Relaxed structures: amorphous Al0.5P0.5O1.71N0.19 on GaN

The learned potential PET-MAD made the insulator by melting and quenching. DFT then relaxed each cell, the stacks only partly.

A periodic stack with two interfaces, and hydrogen caps where the channel is cut (Al21Ga120H18N128O81P21), relaxed in r2SCAN:
389
Lattice="9.5674 5.5237 0 -9.5674 5.5237 0 0 0 46.6829" pbc="T T T"
Ga -6.359 5.468 0.047
Ga -3.193 5.467 0.004
Ga 0.012 5.491 0.019
Ga -4.775 8.181 0.022
Ga 0.014 11.011 0.032
Ga -1.618 2.731 0.074
Ga 1.61 8.297 0.069
Ga 3.228 5.59 0.181
N 4.809 4.558 0.523
N -0.007 1.821 0.635
N 3.139 1.821 0.622
N -1.593 4.58 0.648
N 1.642 4.601 0.632
N -3.112 7.347 0.588
N 0.009 7.326 0.615
N -1.572 10.038 0.601
N -4.77 4.536 0.661
N -7.97 4.65 0.714
N 6.38 7.291 0.677
N 3.179 7.372 0.751
Ga -0.001 1.836 2.589
Ga 3.173 1.834 2.583
Ga -7.971 4.616 2.624
Ga -4.781 4.587 2.585
Ga -1.601 4.602 2.597
Ga 1.595 4.601 2.605
Ga 4.796 4.596 2.583
Ga -3.162 7.362 2.56
Ga -0.005 7.366 2.572
Ga 3.19 7.38 2.647
Ga 6.368 7.359 2.596
Ga -1.589 10.106 2.567
N 0 0 3.237
N -4.784 2.762 3.237
N -1.595 2.762 3.237
N 1.595 2.762 3.237
N 4.784 2.762 3.237
N -6.378 5.524 3.237
N -3.189 5.524 3.237
N 0 5.524 3.237
N 3.189 5.524 3.237
N 6.378 5.524 3.237
N -1.595 8.286 3.237
N 1.595 8.286 3.237
Ga 0 0 5.194
Ga -4.784 2.762 5.194
Ga -1.595 2.762 5.194
Ga 1.595 2.762 5.194
Ga 4.784 2.762 5.194
Ga -6.378 5.524 5.194
Ga -3.189 5.524 5.194
Ga 0 5.524 5.194
Ga 3.189 5.524 5.194
Ga 6.378 5.524 5.194
Ga -1.595 8.286 5.194
Ga 1.595 8.286 5.194
N -3.189 1.841 5.834
N 0 1.841 5.834
N 3.189 1.841 5.834
N -7.973 4.603 5.834
N -4.784 4.603 5.834
N -1.595 4.603 5.834
N 1.595 4.603 5.834
N 4.784 4.603 5.834
N 7.973 4.603 5.834
N -3.189 7.365 5.834
N 0 7.365 5.834
N 3.189 7.365 5.834
Ga -3.189 1.841 7.792
Ga 0 1.841 7.792
Ga 3.189 1.841 7.792
Ga -7.973 4.603 7.792
Ga -4.784 4.603 7.792
Ga -1.595 4.603 7.792
Ga 1.595 4.603 7.792
Ga 4.784 4.603 7.792
Ga 7.973 4.603 7.792
Ga -3.189 7.365 7.792
Ga 0 7.365 7.792
Ga 3.189 7.365 7.792
N 0 0 8.432
N -4.784 2.762 8.432
N -1.595 2.762 8.432
N 1.595 2.762 8.432
N 4.784 2.762 8.432
N -6.378 5.524 8.432
N -3.189 5.524 8.432
N 0 5.524 8.432
N 3.189 5.524 8.432
N 6.378 5.524 8.432
N -1.595 8.286 8.432
N 1.595 8.286 8.432
Ga 0 0 10.389
Ga -4.784 2.762 10.389
Ga -1.595 2.762 10.389
Ga 1.595 2.762 10.389
Ga 4.784 2.762 10.389
Ga -6.378 5.524 10.389
Ga -3.189 5.524 10.389
Ga 0 5.524 10.389
Ga 3.189 5.524 10.389
Ga 6.378 5.524 10.389
Ga -1.595 8.286 10.389
Ga 1.595 8.286 10.389
N -3.189 1.841 11.029
N 0 1.841 11.029
N 3.189 1.841 11.029
N -7.973 4.603 11.029
N -4.784 4.603 11.029
N -1.595 4.603 11.029
N 1.595 4.603 11.029
N 4.784 4.603 11.029
N 7.973 4.603 11.029
N -3.189 7.365 11.029
N 0 7.365 11.029
N 3.189 7.365 11.029
H -3.189 1.841 12.049
H 0 1.841 12.049
H 3.189 1.841 12.049
H -7.973 4.603 12.049
H -1.595 4.603 12.049
H 4.784 4.603 12.049
H -3.189 7.365 12.049
H 0 7.365 12.049
H 3.189 7.365 12.049
H -3.189 1.841 16.009
H 0 1.841 16.009
H 3.189 1.841 16.009
H -7.973 4.603 16.009
H -1.595 4.603 16.009
H 4.784 4.603 16.009
H -3.189 7.365 16.009
H 0 7.365 16.009
H 3.189 7.365 16.009
N -3.189 1.841 17.029
N 0 1.841 17.029
N 3.189 1.841 17.029
N -7.973 4.603 17.029
N -4.784 4.603 17.029
N -1.595 4.603 17.029
N 1.595 4.603 17.029
N 4.784 4.603 17.029
N 7.973 4.603 17.029
N -3.189 7.365 17.029
N 0 7.365 17.029
N 3.189 7.365 17.029
Ga 0 0 17.669
Ga -4.784 2.762 17.669
Ga -1.595 2.762 17.669
Ga 1.595 2.762 17.669
Ga 4.784 2.762 17.669
Ga -6.378 5.524 17.669
Ga -3.189 5.524 17.669
Ga 0 5.524 17.669
Ga 3.189 5.524 17.669
Ga 6.378 5.524 17.669
Ga -1.595 8.286 17.669
Ga 1.595 8.286 17.669
N 0 0 19.626
N -4.784 2.762 19.626
N -1.595 2.762 19.626
N 1.595 2.762 19.626
N 4.784 2.762 19.626
N -6.378 5.524 19.626
N -3.189 5.524 19.626
N 0 5.524 19.626
N 3.189 5.524 19.626
N 6.378 5.524 19.626
N -1.595 8.286 19.626
N 1.595 8.286 19.626
Ga -3.189 1.841 20.266
Ga 0 1.841 20.266
Ga 3.189 1.841 20.266
Ga -7.973 4.603 20.266
Ga -4.784 4.603 20.266
Ga -1.595 4.603 20.266
Ga 1.595 4.603 20.266
Ga 4.784 4.603 20.266
Ga 7.973 4.603 20.266
Ga -3.189 7.365 20.266
Ga 0 7.365 20.266
Ga 3.189 7.365 20.266
N -3.189 1.841 22.223
N 0 1.841 22.223
N 3.189 1.841 22.223
N -7.973 4.603 22.223
N -4.784 4.603 22.223
N -1.595 4.603 22.223
N 1.595 4.603 22.223
N 4.784 4.603 22.223
N 7.973 4.603 22.223
N -3.189 7.365 22.223
N 0 7.365 22.223
N 3.189 7.365 22.223
Ga 0 0 22.863
Ga -4.784 2.762 22.863
Ga -1.595 2.762 22.863
Ga 1.595 2.762 22.863
Ga 4.784 2.762 22.863
Ga -6.378 5.524 22.863
Ga -3.189 5.524 22.863
Ga 0 5.524 22.863
Ga 3.189 5.524 22.863
Ga 6.378 5.524 22.863
Ga -1.595 8.286 22.863
Ga 1.595 8.286 22.863
N 0 0 24.82
N -4.784 2.762 24.82
N -1.595 2.762 24.82
N 1.595 2.762 24.82
N 4.784 2.762 24.82
N -6.378 5.524 24.82
N -3.189 5.524 24.82
N 0 5.524 24.82
N 3.189 5.524 24.82
N 6.378 5.524 24.82
N -1.595 8.286 24.82
N 1.595 8.286 24.82
Ga 0 1.857 25.402
Ga -7.962 4.612 25.426
Ga -1.596 4.617 25.432
Ga 6.364 7.364 25.427
Ga -4.788 4.602 25.485
Ga 1.601 4.597 25.462
Ga 4.766 4.607 25.512
Ga 7.954 4.591 25.472
Ga -6.368 7.36 25.468
Ga -3.184 7.373 25.499
Ga 0.01 7.387 25.542
Ga 3.192 7.37 25.494
N -0.037 1.891 27.343
N -8.017 4.711 27.338
N 6.347 7.37 27.315
N 3.202 1.847 27.37
N -4.776 4.608 27.42
N 1.587 4.578 27.408
N -1.584 4.652 27.363
N 4.716 4.639 27.486
N 7.939 4.602 27.487
N -3.137 7.391 27.461
N 3.186 7.401 27.458
N 0.066 7.434 27.582
Ga -0.032 0.066 27.783
Ga -1.638 2.798 27.889
Ga 1.604 2.723 28.003
Ga -3.178 5.521 28.014
Ga 0.001 5.509 28.023
Ga -4.773 2.785 28.084
Ga 3.104 5.57 28.104
Ga 6.328 5.565 28.077
Ga -4.786 8.232 28.124
Ga -6.358 5.524 28.209
Ga -1.58 8.301 28.241
Ga 1.736 8.486 28.171
O -6.816 4.024 29.46
O -5.25 6.577 29.538
O 1.621 1.875 29.618
O -1.845 2.795 29.687
O 5.501 3.48 29.724
O 0.126 5.066 29.843
O 6.663 6.025 29.849
O -4.363 2.533 29.887
O -3.081 5.445 29.886
O 2.52 5.851 29.92
P -2.987 1.98 30.327
N -1.665 8.41 30.279
O 0.658 7.391 30.471
P 1.165 5.866 30.633
P -4.32 5.975 30.623
P -3.188 8.616 30.894
O 0.53 9.67 31.125
P 1.557 1.849 31.184
Al -6.933 4.407 31.198
P -0.301 8.437 31.255
O 0.068 1.866 31.499
O -5.055 4.999 31.475
O -3.763 7.23 31.48
O -7.418 6.022 31.57
O -2.773 2.076 31.817
N 2.383 3.053 31.795
O 6.345 4.098 32.014
O 1.17 5.645 32.104
O 2.872 8.464 32.163
O 4.266 6.39 32.483
Al -1.177 2.397 32.595
O -0.694 8.007 32.659
Al 5.225 5.008 33.081
P 3.656 7.613 33.138
O -0.935 3.969 33.179
P 2.759 3.129 33.344
O 4.141 3.77 33.547
Al 0.417 4.896 33.576
O -1.174 0.998 33.665
O -4.691 2.954 33.718
O 2.8 1.733 33.952
O 1.777 3.982 34.18
O 2.791 7.239 34.329
O 6.117 5.69 34.383
Al -0.921 7.685 34.475
O 0.224 6.296 34.664
O -6.177 4.611 34.761
P 7.473 6.247 34.842
P -4.873 3.878 35.008
O -2.505 7.439 35.017
O -3.729 4.864 35.113
Al -6.743 6.204 35.305
Al 1.471 7.293 35.504
O 0.268 8.645 35.514
O -2.33 2.063 35.553
O 8.095 5.182 35.731
Al -3.608 6.484 35.899
O -8.168 5.828 36.091
O -4.93 2.943 36.195
O -5.372 6.917 36.273
Al 0.118 10.277 36.352
O 2.231 7.064 37.039
Al -2.252 2.352 37.274
Al 4.113 7.33 37.488
O -3.182 6.168 37.581
O -0.686 1.696 37.706
O -2.11 3.974 37.934
Al -5.689 7.547 37.911
N 5.917 6.85 37.963
O -0.128 10.352 38.127
O 5.26 3.055 38.26
O 2.627 3.288 38.334
O 3.368 8.473 38.609
P -2.744 5.162 38.652
O 3.616 5.7 38.658
P -0.481 0.647 38.805
O -6.187 6.131 38.848
O 1.219 5.371 38.9
Al 1.822 7.221 38.915
P 2.515 4.625 39.038
Al -5.704 4.434 39.317
O -3.971 4.652 39.434
P 6.348 6.351 39.419
O -1.765 5.865 39.6
O -2.197 8.663 39.585
O 0.666 1.112 39.711
P -3.705 8.809 39.651
N 7.83 6.123 39.778
O 0.482 7.939 39.869
O 5.601 4.863 39.956
Al -7.357 6.185 40.207
Al -1.148 7.411 40.231
O 5.499 7.145 40.447
O -7.043 4.493 40.564
O 2.951 4.48 40.569
Al 4.072 6.104 40.562
O 2.624 7.088 40.587
N -4.364 7.897 40.712
O 2.826 1.683 41.445
Al 1.954 8.504 41.375
P -5.296 7.532 41.92
O -1.434 7.471 42.054
Al 3.094 4.566 42.38
O 4.2 5.94 42.389
O 3.338 8.605 42.614
N -4.718 6.286 42.74
O 0.665 8.575 42.674
O -3.251 2.831 42.81
O 4.056 3.233 42.847
O -1.458 9.826 42.935
N -0.709 3.603 43.017
O -1.519 1.151 43.053
O 1.57 4.756 43.129
Al 4.723 7.519 43.076
P -0.779 8.352 43.098
P -1.894 2.698 43.467
P 0.453 4.119 43.965
P 8.049 5.448 43.99
P -4.711 6.179 44.274
Al 3.083 9.007 44.29
O -1.123 8.011 44.561
O 1.108 2.997 44.847
O -5.993 5.266 44.818
O 6.75 5.316 44.79
O -0.042 5.254 44.898
O -3.469 5.457 44.853
O 9.29 5.495 44.863
N 4.347 7.765 44.861
O -2.055 2.612 44.993
O -4.888 7.525 45.005
O 1.595 8.806 45.07
Ga -1.505 8.222 46.496
Ga 1.555 2.768 46.639
Ga 4.806 8.183 46.571
Ga 6.439 5.496 46.65

A periodic stack with two interfaces, and hydrogen caps where the channel is cut (Al21Ga120H18N128O81P21), relaxed in r2SCAN:
389
Lattice="9.5674 5.5237 0 -9.5674 5.5237 0 0 0 47.5675" pbc="T T T"
Ga 0.016 0.054 0.022
Ga -1.541 2.752 0.049
Ga -4.813 2.896 0.048
Ga -3.125 5.545 0.113
Ga -4.653 8.349 0.096
Ga 1.551 8.317 0.064
N -6.266 7.301 0.503
N -0.038 7.368 0.532
N -3.226 1.919 0.649
N -7.943 4.638 0.611
N -1.508 4.62 0.603
N 1.672 4.576 0.607
N 4.77 4.704 0.602
N 7.952 4.679 0.575
N 0.07 1.841 0.71
N 3.17 7.456 0.697
N -4.675 4.668 0.802
N -3.099 7.345 0.761
Ga -6.362 7.348 2.53
Ga -0.017 7.361 2.54
Ga 0.011 1.841 2.617
Ga -3.199 1.851 2.58
Ga -7.965 4.613 2.587
Ga -1.581 4.607 2.579
Ga 1.608 4.596 2.564
Ga 4.781 4.63 2.57
Ga 7.962 4.61 2.554
Ga -3.171 7.359 2.646
Ga 3.189 7.374 2.617
Ga -4.774 4.612 2.671
N 0 0 3.237
N -4.784 2.762 3.237
N -1.595 2.762 3.237
N 1.595 2.762 3.237
N 4.784 2.762 3.237
N -6.378 5.524 3.237
N -3.189 5.524 3.237
N 0 5.524 3.237
N 3.189 5.524 3.237
N 6.378 5.524 3.237
N -1.595 8.286 3.237
N 1.595 8.286 3.237
Ga 0 0 5.194
Ga -4.784 2.762 5.194
Ga -1.595 2.762 5.194
Ga 1.595 2.762 5.194
Ga 4.784 2.762 5.194
Ga -6.378 5.524 5.194
Ga -3.189 5.524 5.194
Ga 0 5.524 5.194
Ga 3.189 5.524 5.194
Ga 6.378 5.524 5.194
Ga -1.595 8.286 5.194
Ga 1.595 8.286 5.194
N -3.189 1.841 5.835
N 0 1.841 5.835
N 3.189 1.841 5.835
N -7.973 4.603 5.835
N -4.784 4.603 5.835
N -1.595 4.603 5.835
N 1.595 4.603 5.835
N 4.784 4.603 5.835
N 7.973 4.603 5.835
N -3.189 7.365 5.835
N 0 7.365 5.835
N 3.189 7.365 5.835
Ga -3.189 1.841 7.792
Ga 0 1.841 7.792
Ga 3.189 1.841 7.792
Ga -7.973 4.603 7.792
Ga -4.784 4.603 7.792
Ga -1.595 4.603 7.792
Ga 1.595 4.603 7.792
Ga 4.784 4.603 7.792
Ga 7.973 4.603 7.792
Ga -3.189 7.365 7.792
Ga 0 7.365 7.792
Ga 3.189 7.365 7.792
N 0 0 8.432
N -4.784 2.762 8.432
N -1.595 2.762 8.432
N 1.595 2.762 8.432
N 4.784 2.762 8.432
N -6.378 5.524 8.432
N -3.189 5.524 8.432
N 0 5.524 8.432
N 3.189 5.524 8.432
N 6.378 5.524 8.432
N -1.595 8.286 8.432
N 1.595 8.286 8.432
Ga 0 0 10.389
Ga -4.784 2.762 10.389
Ga -1.595 2.762 10.389
Ga 1.595 2.762 10.389
Ga 4.784 2.762 10.389
Ga -6.378 5.524 10.389
Ga -3.189 5.524 10.389
Ga 0 5.524 10.389
Ga 3.189 5.524 10.389
Ga 6.378 5.524 10.389
Ga -1.595 8.286 10.389
Ga 1.595 8.286 10.389
N -3.189 1.841 11.029
N 0 1.841 11.029
N 3.189 1.841 11.029
N -7.973 4.603 11.029
N -4.784 4.603 11.029
N -1.595 4.603 11.029
N 1.595 4.603 11.029
N 4.784 4.603 11.029
N 7.973 4.603 11.029
N -3.189 7.365 11.029
N 0 7.365 11.029
N 3.189 7.365 11.029
H -3.189 1.841 12.049
H 0 1.841 12.049
H 3.189 1.841 12.049
H -7.973 4.603 12.049
H -1.595 4.603 12.049
H 4.784 4.603 12.049
H -3.189 7.365 12.049
H 0 7.365 12.049
H 3.189 7.365 12.049
H -3.189 1.841 16.009
H 0 1.841 16.009
H 3.189 1.841 16.009
H -7.973 4.603 16.009
H -1.595 4.603 16.009
H 4.784 4.603 16.009
H -3.189 7.365 16.009
H 0 7.365 16.009
H 3.189 7.365 16.009
N -3.189 1.841 17.029
N 0 1.841 17.029
N 3.189 1.841 17.029
N -7.973 4.603 17.029
N -4.784 4.603 17.029
N -1.595 4.603 17.029
N 1.595 4.603 17.029
N 4.784 4.603 17.029
N 7.973 4.603 17.029
N -3.189 7.365 17.029
N 0 7.365 17.029
N 3.189 7.365 17.029
Ga 0 0 17.669
Ga -4.784 2.762 17.669
Ga -1.595 2.762 17.669
Ga 1.595 2.762 17.669
Ga 4.784 2.762 17.669
Ga -6.378 5.524 17.669
Ga -3.189 5.524 17.669
Ga 0 5.524 17.669
Ga 3.189 5.524 17.669
Ga 6.378 5.524 17.669
Ga -1.595 8.286 17.669
Ga 1.595 8.286 17.669
N 0 0 19.626
N -4.784 2.762 19.626
N -1.595 2.762 19.626
N 1.595 2.762 19.626
N 4.784 2.762 19.626
N -6.378 5.524 19.626
N -3.189 5.524 19.626
N 0 5.524 19.626
N 3.189 5.524 19.626
N 6.378 5.524 19.626
N -1.595 8.286 19.626
N 1.595 8.286 19.626
Ga -3.189 1.841 20.266
Ga 0 1.841 20.266
Ga 3.189 1.841 20.266
Ga -7.973 4.603 20.266
Ga -4.784 4.603 20.266
Ga -1.595 4.603 20.266
Ga 1.595 4.603 20.266
Ga 4.784 4.603 20.266
Ga 7.973 4.603 20.266
Ga -3.189 7.365 20.266
Ga 0 7.365 20.266
Ga 3.189 7.365 20.266
N -3.189 1.841 22.223
N 0 1.841 22.223
N 3.189 1.841 22.223
N -7.973 4.603 22.223
N -4.784 4.603 22.223
N -1.595 4.603 22.223
N 1.595 4.603 22.223
N 4.784 4.603 22.223
N 7.973 4.603 22.223
N -3.189 7.365 22.223
N 0 7.365 22.223
N 3.189 7.365 22.223
Ga 0 0 22.863
Ga -4.784 2.762 22.863
Ga -1.595 2.762 22.863
Ga 1.595 2.762 22.863
Ga 4.784 2.762 22.863
Ga -6.378 5.524 22.863
Ga -3.189 5.524 22.863
Ga 0 5.524 22.863
Ga 3.189 5.524 22.863
Ga 6.378 5.524 22.863
Ga -1.595 8.286 22.863
Ga 1.595 8.286 22.863
N 0 0 24.82
N -4.784 2.762 24.82
N -1.595 2.762 24.82
N 1.595 2.762 24.82
N 4.784 2.762 24.82
N -6.378 5.524 24.82
N -3.189 5.524 24.82
N 0 5.524 24.82
N 3.189 5.524 24.82
N 6.378 5.524 24.82
N -1.595 8.286 24.82
N 1.595 8.286 24.82
Ga 1.583 4.598 25.407
Ga 4.792 4.586 25.449
Ga -3.197 7.373 25.434
Ga 3.178 7.377 25.388
Ga 0.003 1.834 25.507
Ga -4.79 4.615 25.451
Ga -1.592 4.598 25.458
Ga -0.009 7.336 25.482
Ga 6.384 7.359 25.464
Ga -1.598 10.123 25.464
Ga 1.582 10.13 25.517
Ga 3.169 1.857 25.556
N 1.606 4.623 27.288
N -3.244 7.373 27.331
N 3.145 7.412 27.31
N -4.835 4.604 27.423
N -1.638 4.552 27.372
N 4.756 4.563 27.398
N 7.906 4.564 27.394
N -0.032 1.8 27.454
N -0.046 7.253 27.45
N 6.321 7.331 27.471
N 1.536 10.105 27.53
N 3.097 1.866 27.646
Ga 3.163 5.536 27.8
Ga 4.722 8.286 27.879
Ga -3.192 5.53 27.969
Ga -1.623 8.241 27.986
Ga 1.51 8.224 28.015
Ga -1.621 2.74 28.08
Ga 6.323 5.47 28.051
Ga -4.782 8.268 28.139
Ga 1.404 2.921 28.224
Ga -0.008 5.341 28.152
Ga -6.421 5.502 28.161
Ga 9.457 5.497 28.183
N 0.423 4.052 29.555
O 3.322 5.908 29.588
N -3.114 5.849 29.763
O 1.56 7.709 29.839
O -1.642 8.034 29.839
O -1.72 2.626 29.921
O 8.977 5.324 29.89
O -6.165 5.191 30.016
O 6.085 5.422 29.967
N -4.182 8.364 30.016
O 3.965 8.264 30.158
P 2.832 7.083 30.397
P -2.907 7.312 30.373
P -0.522 3.351 30.709
P 5.463 4.217 30.924
Al 7.729 5.419 31.037
P -5.775 4.15 31.053
O 4.148 4.522 31.541
Al -2.874 5.156 31.472
N 0.391 2.395 31.561
O -1.308 4.39 31.587
O -4.407 4.3 31.676
O 6.686 4.166 31.838
O 2.814 6.735 31.842
O -2.81 6.937 31.866
O 2.711 9.357 32.042
O -1.558 0.955 32.386
O -8.869 5.535 32.628
P -0.077 1.339 32.656
Al 2.958 5.261 32.854
Al -7.57 4.729 33.468
O 2.558 3.641 33.588
O 1.318 5.974 33.602
O -6.31 5.768 33.798
O 0.079 1.854 34.095
O 4.239 5.217 34.133
O -3.495 5.498 34.088
O -1.12 5.99 34.395
O -4.811 8.199 34.359
Al -4.995 6.459 34.539
P 3.745 3.814 34.571
O -1.894 3.628 34.755
P 0.42 5.829 34.778
O 1.396 9.227 34.856
P -2.325 5.07 34.957
Al -0.32 2.968 35.31
O 0.513 4.527 35.538
O 0.59 7.021 35.774
O 3.275 3.861 36.021
P 1.613 8.254 36.008
O -5.225 6.192 36.281
O -2.575 5.358 36.412
O 2.956 7.809 36.351
O -0.115 2.283 36.913
O -3.681 8.018 36.921
O -1.906 9.843 37.217
O 0.82 8.803 37.349
P -4.806 7.049 37.45
Al 3.589 4.03 37.736
O -2.22 3.089 37.916
P -3.077 9.269 37.86
Al -3.1 4.645 37.983
O 5.233 4.617 38.006
O 3.652 2.291 38.123
P -0.769 2.793 38.191
O -4.614 3.718 38.261
O -4.154 6.165 38.525
O 2.548 4.729 38.846
O -0.022 3.915 38.864
P 1.134 8.524 38.863
O -1.975 5.501 39.041
O 2.592 9.099 39.034
O -0.807 1.497 39.181
O 1.144 6.983 39.166
O -2.843 8.523 39.201
O 4.066 7.132 39.296
P 4.104 8.64 39.322
Al 2.736 6.097 39.749
Al -0.422 5.484 39.849
Al -2.865 6.885 39.789
O 0.261 9.313 39.775
P -0.366 1.447 40.681
O 1.089 1.859 40.736
O -5.142 3.641 40.715
O -1.253 6.83 40.858
O 0.185 4.642 41.323
O 8.993 5.62 41.309
O -3.765 6.524 41.283
O -1.244 2.569 41.379
O 2.704 6.144 41.502
O -7.399 4.91 41.741
Al 0.506 9.649 41.668
O 1.048 7.93 41.764
Al -7.523 6.658 42.007
Al -2.226 6.353 42.207
P -0.701 3.837 42.265
Al -5.918 4.015 42.256
O 3.409 2.1 42.359
P 2.102 7.128 42.506
O -1.951 4.655 42.588
Al -4.699 6.815 42.824
N 3.138 8.077 43.248
O -4.899 5.02 43.294
O -0.022 3.342 43.485
O -2.991 7.205 43.519
O 0.069 9.544 43.506
O 1.375 1.26 43.596
O 1.317 6.279 43.61
O -1.626 1.133 43.829
Al 2.651 2.397 44.297
O 2.516 4.196 44.304
O -3.488 2.82 44.429
Al 0.005 1.813 44.65
O -5.298 7.299 44.65
P -2.498 1.726 44.943
Al -4.23 4.362 44.851
P 1.825 5.416 44.888
P 0.063 9.433 45.008
Al -3.615 7.35 45.133
Al 3.02 8.073 45.081
O -1.061 8.575 45.571
O 1.369 8.714 45.578
O 1.516 2.274 45.745
O 0.507 5.187 45.651
O 6.199 6.173 45.671
N 2.84 6.325 45.73
O 0.072 10.85 45.668
N -1.349 2.371 45.849
O -3.354 5.668 45.776
N -5.565 3.807 46.024
O -3.5 8.664 46.221
Ga -1.709 8.394 47.417
Ga 1.649 2.702 47.518
Ga -6.238 5.336 47.481
Ga 0.093 5.492 47.501
Ga 6.352 5.626 47.459
Ga 3.189 5.655 47.519
